Relaxed structures from a DFT study of S at the coincidence interface of Rh(111) with β-Si3N4(0001)

They can include metastable forms and reference structures, such as a clean host or a free molecule. Learned potentials proposed many of the starting structures, and made any amorphous part.

A periodic cell (N96Rh124SSi72), relaxed in r2SCAN with the first 67 atoms held:
293
Lattice="13.4368 0 0 -6.7184 11.6366 0 0 0 22.7301" pbc="T T T"
Rh 10.272 2.327 1.402
Rh 6.217 4.758 1.366
Rh -0.51 6.887 1.366
Rh 3.595 9.337 1.402
Rh -5.709 11.634 1.366
Rh -0.433 11.614 1.402
Rh -0.466 2.345 1.535
Rh 4.921 2.306 1.535
Rh 8.904 4.659 1.485
Rh 2.261 6.991 1.535
Rh -1.768 9.264 1.485
Rh 6.298 9.356 1.485
Rh 11.728 0.051 1.618
Rh 7.529 2.377 1.618
Rh 0.896 9.215 1.618
Rh 3.647 0.031 1.661
Rh 8.957 0.002 1.681
Rh 2.267 2.318 1.717
Rh -1.8 4.586 1.661
Rh 0.871 4.637 1.717
Rh 3.578 4.687 1.717
Rh -3.114 6.835 1.651
Rh 4.869 7.025 1.661
Rh 7.474 7.039 1.651
Rh -4.362 9.404 1.651
N 11.208 1.064 20.898
N 2.041 1.397 20.892
N 6.912 1.42 20.898
N 4.489 4.951 20.892
N 0.186 5.294 20.892
N 8.804 5.269 20.897
N -2.246 8.872 20.897
N 6.876 9.138 20.897
N 2.033 9.158 20.898
Si 5.164 1.6 20.961
Si -1.199 2.488 20.961
Si 9.484 3.67 20.998
Si -1.53 5.523 21.014
Si 5.545 6.323 21.014
Si 2.751 7.554 20.961
Si 5.152 9.348 20.998
Si -1.201 10.26 20.998
Si -4.018 11.432 21.014
N -2.229 3.908 21.07
N 4.496 7.736 21.07
N -2.269 11.634 21.07
N 2.239 3.881 22.198
N 8.957 0.002 22.286
Si 10.708 0.246 22.33
Si 7.87 1.396 22.33
Si 1.521 2.25 22.301
N -0.155 2.424 22.279
N 4.697 2.535 22.279
Si 4.01 4.075 22.301
Si 1.185 5.318 22.301
N 2.175 6.682 22.279
N -4.48 7.76 22.282
Si 1.574 10 22.33
N 9.006 2.753 22.417
Si 8.342 6.039 22.371
N 6.59 6.101 22.415
N -1.86 6.539 22.415
Si -2.683 8.087 22.371
Si 7.775 9.152 22.371
N 4.597 10.22 22.417
N -0.169 10.305 22.417
N -4.733 10.638 22.415
Rh 6.292 1.52 3.69
Rh 11.621 1.541 3.69
Rh 8.93 6.175 3.748
Rh -3.103 8.508 3.747
Rh 2.254 8.551 3.691
Rh 7.611 8.565 3.748
Rh 0.882 1.524 3.76
Rh 3.635 1.542 3.817
Rh 8.961 1.552 3.799
Rh -0.48 3.833 3.807
Rh 10.299 3.847 3.799
Rh 4.96 3.872 3.758
Rh 7.615 3.88 3.8
Rh -1.779 6.185 3.79
Rh 0.89 6.216 3.765
Rh 3.566 6.242 3.824
Rh 6.258 6.197 3.793
Rh -0.446 8.508 3.8
Rh 4.913 8.543 3.801
Rh 0.891 10.844 3.796
Rh 3.599 10.848 3.8
Rh -4.477 10.873 3.788
Rh -1.768 10.857 3.796
Rh 6.284 10.857 3.812
Rh 2.247 3.869 3.867
Rh 2.228 0.777 5.94
Rh -0.428 5.425 5.949
Rh 8.957 7.732 5.879
Rh -3.128 10.047 5.934
Rh 10.321 0.75 5.953
Rh 4.961 0.77 5.978
Rh 7.632 0.773 5.959
Rh 12.986 0.763 5.989
Rh 0.872 3.104 5.98
Rh 3.604 3.072 5.986
Rh 6.292 3.071 5.962
Rh 8.979 3.096 5.993
Rh 11.653 3.061 5.987
Rh 2.251 5.436 5.997
Rh 4.929 5.395 5.95
Rh 7.614 5.409 5.959
Rh 10.301 5.413 5.962
Rh -1.782 7.734 5.96
Rh 6.28 7.746 5.965
Rh 0.907 7.754 5.974
Rh 3.572 7.759 5.991
Rh -5.814 10.076 5.967
Rh -0.454 10.068 5.98
Rh 2.232 10.067 5.959
Rh 4.939 10.062 5.998
Rh 6.306 0.004 8.148
Rh 2.222 2.294 8.125
Rh -1.747 4.65 8.099
Rh 6.289 4.609 8.119
Rh 3.596 4.651 8.14
Rh 4.932 6.914 8.101
Rh -3.172 6.981 8.132
Rh -0.42 6.98 8.137
Rh 7.65 6.968 8.139
Rh -4.469 9.229 8.114
Rh -3.175 11.578 8.056
Rh 2.269 11.617 8.139
Rh 4.983 2.323 8.249
Rh 10.364 2.292 8.155
Rh 7.684 2.354 8.195
Rh 9.002 4.648 8.187
Rh 0.899 4.655 8.15
Rh 6.276 9.246 8.183
Rh -1.816 9.31 8.174
Rh 0.858 9.291 8.173
Rh 3.561 9.266 8.159
Rh -5.839 11.603 8.158
Rh 4.962 11.559 8.213
Rh -0.418 2.307 8.261
Rh 2.241 6.942 8.271
S 3.505 2.017 9.97
Rh 6.317 6.132 10.199
Rh -1.82 6.263 10.18
Rh -4.518 10.732 10.193
Rh 9.104 1.523 10.34
Rh 10.499 3.832 10.305
Rh 2.236 3.868 10.302
Rh 4.821 8.361 10.294
Rh 0.899 10.844 10.312
Rh -1.847 11.075 10.255
Rh 11.696 1.39 10.377
Rh 6.547 1.529 10.372
Rh -0.511 8.584 10.415
Rh 2.129 8.563 10.355
Rh 3.607 10.773 10.352
Rh 1.028 1.431 10.497
Rh -0.275 3.791 10.536
Rh 7.696 3.865 10.472
Rh 3.5 6.044 10.547
Rh 0.797 6.216 10.509
Rh 8.989 6.188 10.455
Rh 7.59 8.448 10.46
Rh -3.138 8.547 10.477
Rh 6.312 10.751 10.506
Rh 4.941 3.679 10.712
N 4.444 0.08 12.268
Si 9.298 3.716 12.34
N 4.473 4.998 12.309
N 0.131 5.275 12.276
N 8.626 5.3 12.293
Si -1.59 5.583 12.318
Si 5.588 6.346 12.326
N -2.207 8.835 12.305
N 6.954 9.323 12.259
Si 5.228 9.498 12.324
Si -1.195 10.232 12.312
Si -4.055 11.47 12.312
N 11.218 1.236 12.394
N 1.863 1.326 12.382
N 6.81 1.403 12.409
Si 5.157 1.741 12.363
Si -1.222 2.615 12.399
N 11.059 3.979 12.393
Si 2.817 7.503 12.367
N 4.588 7.83 12.384
N 2.139 9.072 12.382
N 8.957 0.012 13.624
N 2.207 3.882 13.616
N -4.494 7.788 13.65
Si 10.695 0.261 13.685
Si 7.892 1.403 13.704
Si 1.486 2.28 13.714
Si 3.925 4.117 13.717
Si 1.175 5.277 13.683
Si 8.222 6.197 13.714
Si -2.753 7.98 13.707
Si 7.944 9.224 13.69
Si 1.554 10.028 13.662
N -0.202 10.22 13.73
N 4.633 2.525 13.805
N -0.229 2.576 13.81
N 8.878 2.852 13.77
N -2.04 6.396 13.776
N 6.502 6.363 13.792
N 2.245 6.664 13.77
N 4.722 10.31 13.756
N -4.437 10.589 13.771
N 6.941 9.222 15.147
N 4.48 0.026 15.153
N 11.183 1.066 15.179
N 1.98 1.43 15.177
N 6.929 1.438 15.18
Si 5.185 1.633 15.197
Si -1.234 2.493 15.213
Si 9.418 3.717 15.189
N 11.165 3.911 15.175
N 4.46 4.944 15.176
N 0.206 5.338 15.155
N 8.71 5.325 15.164
Si -1.545 5.514 15.194
Si 5.492 6.367 15.204
Si 2.708 7.588 15.182
N 4.46 7.793 15.155
N -2.236 8.812 15.169
N 1.989 9.189 15.156
Si 5.189 9.402 15.175
Si -1.204 10.236 15.173
Si -3.988 11.474 15.191
N 8.949 0.014 16.596
Si 10.694 0.207 16.604
Si 7.911 1.432 16.608
Si 1.514 2.283 16.611
N -0.238 2.467 16.637
N 4.706 2.485 16.634
N 8.929 2.869 16.632
N 2.225 3.895 16.593
Si 3.975 4.087 16.611
Si 1.186 5.316 16.596
Si 8.238 6.171 16.611
N 6.484 6.344 16.639
N -2.015 6.365 16.639
N 2.215 6.745 16.62
N -4.487 7.778 16.601
Si -2.738 7.97 16.609
Si 7.914 9.197 16.598
Si 1.52 10.043 16.595
N -0.231 10.217 16.622
N 4.71 10.241 16.626
N -4.492 10.623 16.631
N 1.992 1.417 18.049
N 0.21 5.335 18.043
N 8.715 5.304 18.049
N 1.993 9.183 18.041
N 6.932 9.208 18.044
N 4.471 0.011 18.089
N 11.203 1.038 18.052
N 6.936 1.448 18.052
Si 5.182 1.619 18.067
Si -1.213 2.474 18.075
Si 9.442 3.701 18.078
N -2.25 3.895 18.096
N 4.491 4.921 18.052
Si -1.541 5.507 18.087
Si 5.516 6.351 18.092
Si 2.724 7.58 18.061
N 4.474 7.769 18.088
N -2.23 8.803 18.054
Si 5.181 9.377 18.072
Si -1.206 10.233 18.074
Si -3.997 11.452 18.085
N 8.954 0.005 19.512
Si 10.703 0.187 19.483
Si 7.923 1.429 19.482
Si 1.52 2.274 19.482
N -0.229 2.459 19.5
N 4.703 2.465 19.5
N 8.957 2.85 19.525
N 2.234 3.886 19.495
Si 3.987 4.07 19.481
Si 1.197 5.312 19.475
Si 8.255 6.152 19.495
N 6.506 6.326 19.535
N -2.012 6.365 19.537
N 2.231 6.735 19.493
N -4.483 7.765 19.514
Si -2.736 7.966 19.493
Si 7.906 9.178 19.489
Si 1.52 10.036 19.48
N -0.228 10.225 19.523
N 4.696 10.217 19.526
N -4.505 10.605 19.532

A periodic cell (N96Rh125SSi72), relaxed in r2SCAN with the first 67 atoms held:
294
Lattice="13.4368 0 0 -6.7184 11.6366 0 0 0 22.7301" pbc="T T T"
Rh 10.272 2.327 1.402
Rh 6.217 4.758 1.366
Rh -0.51 6.887 1.366
Rh 3.595 9.337 1.402
Rh -5.709 11.634 1.366
Rh -0.433 11.614 1.402
Rh -0.466 2.345 1.535
Rh 4.921 2.306 1.535
Rh 8.904 4.659 1.485
Rh 2.261 6.991 1.535
Rh -1.768 9.264 1.485
Rh 6.298 9.356 1.485
Rh 11.728 0.051 1.618
Rh 7.529 2.377 1.618
Rh 0.896 9.215 1.618
Rh 3.647 0.031 1.661
Rh 8.957 0.002 1.681
Rh 2.267 2.318 1.717
Rh -1.8 4.586 1.661
Rh 0.871 4.637 1.717
Rh 3.578 4.687 1.717
Rh -3.114 6.835 1.651
Rh 4.869 7.025 1.661
Rh 7.474 7.039 1.651
Rh -4.362 9.404 1.651
N 11.208 1.064 20.898
N 2.041 1.397 20.892
N 6.912 1.42 20.898
N 4.489 4.951 20.892
N 0.186 5.294 20.892
N 8.804 5.269 20.897
N -2.246 8.872 20.897
N 6.876 9.138 20.897
N 2.033 9.158 20.898
Si 5.164 1.6 20.961
Si -1.199 2.488 20.961
Si 9.484 3.67 20.998
Si -1.53 5.523 21.014
Si 5.545 6.323 21.014
Si 2.751 7.554 20.961
Si 5.152 9.348 20.998
Si -1.201 10.26 20.998
Si -4.018 11.432 21.014
N -2.229 3.908 21.07
N 4.496 7.736 21.07
N -2.269 11.634 21.07
N 2.239 3.881 22.198
N 8.957 0.002 22.286
Si 10.708 0.246 22.33
Si 7.87 1.396 22.33
Si 1.521 2.25 22.301
N -0.155 2.424 22.279
N 4.697 2.535 22.279
Si 4.01 4.075 22.301
Si 1.185 5.318 22.301
N 2.175 6.682 22.279
N -4.48 7.76 22.282
Si 1.574 10 22.33
N 9.006 2.753 22.417
Si 8.342 6.039 22.371
N 6.59 6.101 22.415
N -1.86 6.539 22.415
Si -2.683 8.087 22.371
Si 7.775 9.152 22.371
N 4.597 10.22 22.417
N -0.169 10.305 22.417
N -4.733 10.638 22.415
Rh 0.872 1.515 3.747
Rh 6.279 1.523 3.685
Rh 11.608 1.54 3.683
Rh 8.91 6.183 3.734
Rh -3.114 8.51 3.739
Rh 2.24 8.548 3.692
Rh 7.595 8.566 3.748
Rh 3.622 1.541 3.813
Rh 8.944 1.552 3.791
Rh -0.48 3.827 3.807
Rh 10.284 3.848 3.787
Rh 4.938 3.873 3.76
Rh 7.59 3.883 3.792
Rh -1.784 6.185 3.785
Rh 0.876 6.221 3.757
Rh 3.551 6.245 3.809
Rh 6.244 6.202 3.773
Rh -0.459 8.51 3.802
Rh 4.896 8.542 3.795
Rh 0.873 10.842 3.79
Rh 3.583 10.846 3.795
Rh 6.27 10.847 3.799
Rh -4.486 10.865 3.783
Rh -1.78 10.857 3.8
Rh 2.23 3.873 3.859
Rh 10.291 0.74 5.943
Rh 2.217 0.762 5.92
Rh 7.607 0.765 5.947
Rh 11.617 3.064 5.949
Rh -0.46 5.43 5.925
Rh 4.925 5.404 5.926
Rh 7.59 5.423 5.944
Rh 10.26 5.429 5.927
Rh 8.937 7.752 5.877
Rh 2.207 10.059 5.946
Rh 4.931 0.77 5.981
Rh 12.959 0.753 5.958
Rh 0.871 3.085 5.973
Rh 3.581 3.071 5.974
Rh 6.256 3.075 5.97
Rh 8.944 3.101 5.961
Rh 2.227 5.437 5.981
Rh -1.81 7.738 5.955
Rh 3.541 7.747 5.99
Rh 0.88 7.752 5.987
Rh 6.258 7.753 5.954
Rh 4.914 10.049 5.984
Rh -3.152 10.058 5.955
Rh -0.477 10.063 5.983
Rh 7.599 10.076 5.964
Rh -1.806 4.657 8.049
Rh 6.258 0.005 8.138
Rh -0.479 2.25 8.134
Rh 7.631 2.33 8.141
Rh 10.301 2.273 8.12
Rh 6.278 4.621 8.119
Rh 0.842 4.651 8.114
Rh 3.574 4.68 8.108
Rh 4.913 6.93 8.09
Rh -3.209 6.987 8.113
Rh -0.471 6.986 8.141
Rh 7.628 6.993 8.132
Rh -4.503 9.259 8.148
Rh -5.862 11.63 8.121
Rh -3.191 11.628 8.081
Rh 2.225 11.595 8.116
Rh 2.185 2.299 8.164
Rh 4.949 2.3 8.206
Rh 8.966 4.652 8.151
Rh 6.249 9.25 8.185
Rh -1.849 9.309 8.17
Rh 0.82 9.287 8.195
Rh 3.531 9.252 8.156
Rh 4.921 11.542 8.175
Rh 2.188 6.947 8.284
S 2.936 3.592 9.919
Rh -0.54 3.77 10.135
Rh -1.886 6.228 10.179
Rh 6.341 6.165 10.191
Rh -4.544 10.829 10.197
Rh 11.579 1.366 10.344
Rh 8.977 1.497 10.277
Rh 6.416 1.56 10.349
Rh 7.697 3.84 10.344
Rh 10.373 3.821 10.277
Rh 4.777 8.338 10.308
Rh 3.535 10.765 10.318
Rh 0.853 10.856 10.324
Rh -1.848 10.974 10.275
Rh 2.088 8.573 10.382
Rh 6.226 10.769 10.433
Rh 3.555 1.587 10.488
Rh 8.946 6.183 10.497
Rh 0.675 6.279 10.456
Rh 7.586 8.486 10.478
Rh -3.184 8.555 10.474
Rh -0.564 8.566 10.452
Rh 5.07 3.922 10.598
Rh 3.349 6.033 10.636
Rh 0.816 1.497 10.665
Rh 1.52 4.125 11.416
Si -1.087 2.52 12.325
Si 9.386 3.732 12.35
N -2.242 3.922 12.329
N 4.507 5.038 12.326
Si -1.516 5.559 12.325
Si 5.645 6.364 12.334
N -2.147 8.731 12.288
N 7.008 9.251 12.305
Si 5.304 9.498 12.325
Si -1.122 10.122 12.33
Si -4.018 11.376 12.339
N 11.28 1.201 12.386
N 2.035 1.341 12.362
N 6.794 1.392 12.393
Si 5.11 1.603 12.36
N 8.754 5.317 12.355
N 0.215 5.46 12.433
Si 2.889 7.514 12.417
N 4.644 7.844 12.406
N 2.166 9.052 12.405
N -2.232 11.532 12.374
N 8.982 0.01 13.611
N 2.247 3.916 13.616
Si 10.725 0.251 13.674
Si 7.907 1.403 13.671
Si 1.561 2.273 13.738
Si 4.004 4.116 13.711
Si 8.283 6.188 13.746
N -4.442 7.776 13.697
Si -2.707 7.932 13.717
Si 7.975 9.184 13.731
Si 1.601 10.017 13.683
N -0.157 2.53 13.797
N 4.642 2.492 13.779
N 8.924 2.843 13.752
Si 1.224 5.385 13.808
N -2.019 6.347 13.79
N 6.557 6.354 13.803
N 2.338 6.694 13.845
N -0.152 10.167 13.756
N 4.764 10.303 13.755
N -4.447 10.578 13.808
N 4.514 0.011 15.161
N 11.213 1.056 15.17
N 2.032 1.427 15.192
N 6.958 1.442 15.164
Si 5.214 1.625 15.188
Si -1.193 2.472 15.193
Si 9.453 3.699 15.188
N -2.231 3.887 15.165
N 4.516 4.927 15.178
N 8.748 5.307 15.193
N 0.236 5.351 15.226
Si -1.523 5.494 15.213
Si 5.543 6.362 15.21
Si 2.776 7.611 15.239
N 4.518 7.793 15.187
N -2.2 8.793 15.17
N 2.048 9.2 15.187
N 6.97 9.207 15.174
Si 5.227 9.405 15.183
Si -1.168 10.216 15.181
Si -3.953 11.459 15.213
N 8.972 0.017 16.598
Si 10.718 0.207 16.6
Si 7.932 1.431 16.601
Si 1.539 2.282 16.622
N -0.211 2.457 16.632
N 4.729 2.476 16.625
N 8.956 2.861 16.631
N 2.255 3.895 16.589
Si 4.01 4.08 16.611
Si 1.221 5.321 16.648
Si 8.267 6.16 16.628
N -2.002 6.353 16.649
N -4.463 7.77 16.618
Si -2.716 7.961 16.614
Si 7.937 9.188 16.619
Si 1.548 10.048 16.612
N -0.205 10.211 16.634
N 4.735 10.245 16.629
N -4.469 10.616 16.647
N 6.515 6.335 16.654
N 2.253 6.746 16.654
N 11.219 1.038 18.05
N 6.951 1.448 18.045
N 4.487 0.008 18.092
N 2.01 1.417 18.057
Si 5.199 1.615 18.065
Si -1.195 2.47 18.069
Si 9.46 3.695 18.081
N -2.232 3.89 18.094
N 4.511 4.917 18.053
N 0.225 5.333 18.067
N 8.734 5.296 18.065
Si -1.529 5.502 18.097
Si 5.534 6.351 18.097
Si 2.747 7.586 18.087
N 4.494 7.771 18.102
N -2.213 8.799 18.056
N 2.014 9.186 18.057
N 6.947 9.207 18.054
Si 5.198 9.38 18.077
Si -1.19 10.229 18.078
Si -3.979 11.45 18.098
N 8.961 0.007 19.512
Si 10.71 0.189 19.481
Si 7.928 1.429 19.483
Si 1.526 2.275 19.486
N -0.221 2.458 19.5
N 4.713 2.463 19.495
N 8.966 2.846 19.526
N 2.244 3.885 19.494
Si 3.998 4.068 19.481
Si 1.208 5.309 19.493
Si 8.263 6.151 19.501
N 6.515 6.324 19.541
N -2.007 6.363 19.538
N 2.241 6.731 19.503
N -4.475 7.764 19.517
Si -2.73 7.965 19.494
Si 7.914 9.175 19.498
Si 1.527 10.041 19.488
N -0.22 10.226 19.529
N 4.704 10.22 19.526
N -4.497 10.602 19.536

A periodic cell (N96Rh125SSi72), relaxed in r2SCAN with the first 67 atoms held:
294
Lattice="13.4368 0 0 -6.7184 11.6366 0 0 0 22.7301" pbc="T T T"
Rh 10.272 2.327 1.402
Rh 6.217 4.758 1.366
Rh -0.51 6.887 1.366
Rh 3.595 9.337 1.402
Rh -5.709 11.634 1.366
Rh -0.433 11.614 1.402
Rh -0.466 2.345 1.535
Rh 4.921 2.306 1.535
Rh 8.904 4.659 1.485
Rh 2.261 6.991 1.535
Rh -1.768 9.264 1.485
Rh 6.298 9.356 1.485
Rh 11.728 0.051 1.618
Rh 7.529 2.377 1.618
Rh 0.896 9.215 1.618
Rh 3.647 0.031 1.661
Rh 8.957 0.002 1.681
Rh 2.267 2.318 1.717
Rh -1.8 4.586 1.661
Rh 0.871 4.637 1.717
Rh 3.578 4.687 1.717
Rh -3.114 6.835 1.651
Rh 4.869 7.025 1.661
Rh 7.474 7.039 1.651
Rh -4.362 9.404 1.651
N 11.208 1.064 20.898
N 2.041 1.397 20.892
N 6.912 1.42 20.898
N 4.489 4.951 20.892
N 0.186 5.294 20.892
N 8.804 5.269 20.897
N -2.246 8.872 20.897
N 6.876 9.138 20.897
N 2.033 9.158 20.898
Si 5.164 1.6 20.961
Si -1.199 2.488 20.961
Si 9.484 3.67 20.998
Si -1.53 5.523 21.014
Si 5.545 6.323 21.014
Si 2.751 7.554 20.961
Si 5.152 9.348 20.998
Si -1.201 10.26 20.998
Si -4.018 11.432 21.014
N -2.229 3.908 21.07
N 4.496 7.736 21.07
N -2.269 11.634 21.07
N 2.239 3.881 22.198
N 8.957 0.002 22.286
Si 10.708 0.246 22.33
Si 7.87 1.396 22.33
Si 1.521 2.25 22.301
N -0.155 2.424 22.279
N 4.697 2.535 22.279
Si 4.01 4.075 22.301
Si 1.185 5.318 22.301
N 2.175 6.682 22.279
N -4.48 7.76 22.282
Si 1.574 10 22.33
N 9.006 2.753 22.417
Si 8.342 6.039 22.371
N 6.59 6.101 22.415
N -1.86 6.539 22.415
Si -2.683 8.087 22.371
Si 7.775 9.152 22.371
N 4.597 10.22 22.417
N -0.169 10.305 22.417
N -4.733 10.638 22.415
Rh 6.281 1.541 3.68
Rh 11.623 1.564 3.668
Rh 8.925 6.195 3.748
Rh -3.102 8.524 3.749
Rh 2.252 8.563 3.679
Rh 7.609 8.574 3.748
Rh 0.88 1.53 3.761
Rh 3.638 1.553 3.82
Rh 8.955 1.58 3.776
Rh -0.468 3.843 3.817
Rh 4.948 3.884 3.76
Rh 7.602 3.899 3.797
Rh 10.295 3.871 3.796
Rh -1.783 6.201 3.789
Rh 0.88 6.232 3.755
Rh 6.252 6.207 3.787
Rh 3.559 6.256 3.821
Rh -0.454 8.528 3.8
Rh 4.912 8.557 3.782
Rh -4.471 10.879 3.789
Rh -1.773 10.866 3.798
Rh 0.878 10.864 3.784
Rh 3.596 10.867 3.786
Rh 6.284 10.862 3.796
Rh 2.241 3.874 3.862
Rh -0.449 0.798 5.946
Rh 2.227 0.796 5.943
Rh 7.597 0.811 5.91
Rh 10.335 0.792 5.895
Rh -0.431 5.439 5.941
Rh 4.921 5.417 5.944
Rh -4.481 7.769 5.881
Rh 2.225 10.088 5.908
Rh 4.945 0.805 5.973
Rh -1.789 3.1 5.974
Rh 0.877 3.112 6.001
Rh 3.589 3.093 6.006
Rh 6.269 3.11 5.975
Rh 8.962 3.129 5.976
Rh -3.144 5.448 5.958
Rh 2.251 5.438 5.991
Rh 7.6 5.442 5.961
Rh -1.781 7.759 5.965
Rh 0.912 7.754 5.95
Rh 3.553 7.771 5.969
Rh 6.27 7.772 5.952
Rh -5.818 10.102 5.957
Rh -3.134 10.086 5.96
Rh -0.457 10.098 5.986
Rh 4.926 10.085 5.973
Rh 8.971 0.136 8.029
Rh 0.874 0.016 8.118
Rh 3.56 0.035 8.091
Rh 6.251 0.061 8.134
Rh 10.337 2.348 8.123
Rh -1.754 4.686 8.097
Rh 0.892 4.661 8.148
Rh 6.269 4.653 8.134
Rh -3.18 7.018 8.128
Rh -0.434 6.996 8.137
Rh 4.907 6.963 8.091
Rh 7.646 7.022 8.122
Rh -4.486 9.274 8.131
Rh 0.793 9.293 8.146
Rh 3.591 9.3 8.122
Rh 4.955 11.621 8.12
Rh -0.429 2.332 8.248
Rh 2.228 2.326 8.152
Rh 7.63 2.409 8.18
Rh 3.588 4.652 8.157
Rh 8.987 4.696 8.169
Rh 2.232 6.928 8.245
Rh -1.828 9.347 8.18
Rh 6.253 9.289 8.162
Rh 4.917 2.357 8.271
S 2.034 10.399 9.653
Rh 6.323 6.229 10.181
Rh -1.834 6.283 10.196
Rh -4.532 10.813 10.18
Rh 11.625 1.424 10.304
Rh 8.997 1.64 10.319
Rh 2.224 3.857 10.287
Rh 10.469 3.869 10.284
Rh 4.834 8.412 10.302
Rh 6.263 10.805 10.322
Rh -1.87 11.029 10.284
Rh 6.357 1.724 10.371
Rh 2.085 8.344 10.414
Rh 0.939 1.466 10.511
Rh 3.552 1.714 10.512
Rh -0.317 3.771 10.497
Rh 4.978 3.954 10.51
Rh 7.675 3.983 10.479
Rh 0.775 6.128 10.48
Rh 3.477 6.065 10.515
Rh 8.99 6.236 10.452
Rh 7.582 8.535 10.494
Rh -3.159 8.583 10.466
Rh -0.55 8.579 10.472
Rh 3.66 10.915 11.06
Rh 0.718 11.181 11.162
N 2.076 1.35 12.284
Si 9.299 3.657 12.316
N 4.492 4.993 12.278
N 0.138 5.245 12.28
N 8.628 5.253 12.27
Si -1.586 5.512 12.312
Si 5.606 6.342 12.319
N -2.128 8.713 12.284
N 6.954 9.241 12.328
Si -4.042 11.344 12.322
N 11.229 1.114 12.394
N 6.777 1.194 12.417
Si 5.066 1.507 12.367
Si -1.201 2.512 12.35
N 11.07 3.896 12.381
Si 2.858 7.544 12.419
N 4.613 7.82 12.396
Si 5.255 9.491 12.373
Si -1.107 10.109 12.383
N -2.265 11.466 12.393
N 2.259 9.161 12.451
N 2.24 3.867 13.589
Si 10.713 0.213 13.741
Si 7.882 1.376 13.734
Si 1.55 2.264 13.676
Si 3.971 4.072 13.671
Si 1.193 5.263 13.672
Si 8.24 6.15 13.704
N -4.465 7.738 13.658
Si -2.723 7.911 13.704
Si 7.94 9.15 13.73
N 2.242 11.634 13.719
N -0.19 2.474 13.763
N 4.669 2.461 13.76
N 8.853 2.825 13.761
N -2.036 6.324 13.777
N 6.522 6.326 13.786
N 2.243 6.673 13.779
Si 1.575 10.004 13.759
N -0.174 10.098 13.841
N 4.767 10.282 13.834
N -4.492 10.559 13.797
N 4.486 4.893 15.146
N 11.199 1.043 15.204
N 2.009 1.409 15.151
N 6.928 1.413 15.2
Si 5.188 1.598 15.196
Si -1.199 2.449 15.193
Si 9.432 3.679 15.182
N 11.189 3.859 15.156
N 0.225 5.298 15.15
N 8.727 5.287 15.162
Si -1.528 5.466 15.193
Si 5.512 6.324 15.196
Si 2.729 7.558 15.213
N 4.478 7.748 15.175
N -2.241 8.767 15.172
N 2.033 9.162 15.224
N 6.953 9.154 15.19
Si 5.21 9.357 15.223
Si -1.204 10.182 15.225
Si -3.985 11.439 15.2
N -2.233 11.621 15.171
Si 10.706 0.183 16.626
Si 7.919 1.41 16.624
Si 1.533 2.261 16.596
N -0.217 2.442 16.625
N 4.706 2.458 16.625
N 8.941 2.844 16.632
N 2.239 3.87 16.58
Si 3.986 4.063 16.596
Si 1.197 5.286 16.599
Si 8.248 6.136 16.608
N -2.003 6.329 16.634
N 6.495 6.305 16.636
N 2.227 6.712 16.638
N 8.959 7.742 16.617
Si -2.734 7.931 16.615
Si 7.926 9.162 16.625
Si 1.53 10.021 16.637
N -4.491 10.599 16.644
N 2.239 11.629 16.624
N -0.223 10.188 16.66
N 4.721 10.218 16.656
N 2 1.403 18.043
N 4.497 4.902 18.039
N 0.218 5.313 18.043
N 11.215 1.025 18.06
N 6.938 1.438 18.059
Si 5.184 1.604 18.069
Si -1.199 2.458 18.067
Si 9.452 3.683 18.078
N 11.198 3.876 18.089
N 8.724 5.282 18.052
Si -1.532 5.486 18.089
Si 5.524 6.33 18.088
Si 2.734 7.559 18.075
N 4.483 7.75 18.096
N -2.227 8.781 18.055
N 2.003 9.162 18.07
N 6.94 9.185 18.063
Si 5.19 9.358 18.094
Si -1.207 10.214 18.094
Si -3.993 11.438 18.092
N -2.244 11.631 18.098
N 8.957 0 19.517
Si 10.705 0.182 19.49
Si 7.926 1.423 19.489
Si 1.524 2.267 19.477
N -0.224 2.452 19.496
N 4.705 2.458 19.496
N 8.963 2.841 19.527
N 2.239 3.877 19.488
Si 3.991 4.065 19.478
Si 1.201 5.3 19.479
Si 8.258 6.142 19.493
N 6.509 6.313 19.533
N -2.008 6.354 19.533
N 2.236 6.72 19.502
N 8.958 7.754 19.52
Si -2.734 7.955 19.497
Si 7.913 9.167 19.501
Si 1.522 10.031 19.492
N -0.225 10.219 19.534
N 4.697 10.211 19.533
N -4.502 10.596 19.538
